Relaxed crystal structures

RbGaS2 (C2/c), relaxed in r2SCAN+rVV10:
{"group": "C2/c", "cell": {"a": 10.456, "b": 10.455, "c": 15.397, "beta": 99.78}, "sites": [["Rb", "8f", 0.0365, 0.1872, 0.3939], ["Rb", "8f", 0.2143, 0.438, 0.106], ["Ga", "8f", 0.1029, 0.1891, 0.6673], ["Ga", "8f", 0.1441, 0.436, 0.833], ["S", "4e", 0, 0.4325, 0.25], ["S", "4e", 0, 0.9425, 0.25], ["S", "8f", 0.0433, 0.3125, 0.9248], ["S", "8f", 0.2072, 0.0628, 0.5785], ["S", "8f", 0.2449, 0.1876, 0.2496]]}

AgAlS2 (Pna21), relaxed in r2SCAN+rVV10:
{"group": "Pna2_1", "cell": {"a": 6.558, "b": 7.97, "c": 6.441}, "sites": [["Al", "4a", 0.0709, 0.1255, 0], ["Ag", "4a", 0.4148, 0.1273, 0.5094], ["S", "4a", 0.4005, 0.1424, 0.9003], ["S", "4a", 0.0569, 0.1057, 0.3497]]}

AgGaS2 (Pna21), relaxed in r2SCAN+rVV10:
{"group": "Pna2_1", "cell": {"a": 6.587, "b": 8.006, "c": 6.456}, "sites": [["Ga", "4a", 0.0697, 0.1262, 0], ["Ag", "4a", 0.414, 0.1277, 0.5095], ["S", "4a", 0.4021, 0.1391, 0.8985], ["S", "4a", 0.059, 0.1084, 0.3536]]}

AgAlS2 (Pmc21), relaxed in r2SCAN+rVV10:
{"group": "Pmc2_1", "cell": {"a": 3.689, "b": 7.031, "c": 6.467}, "sites": [["Al", "2a", 0, 0.3457, 0], ["Ag", "2b", 0.5, 0.8311, 0.0191], ["S", "2a", 0, 0.3682, 0.3481], ["S", "2b", 0.5, 0.8229, 0.4069]]}
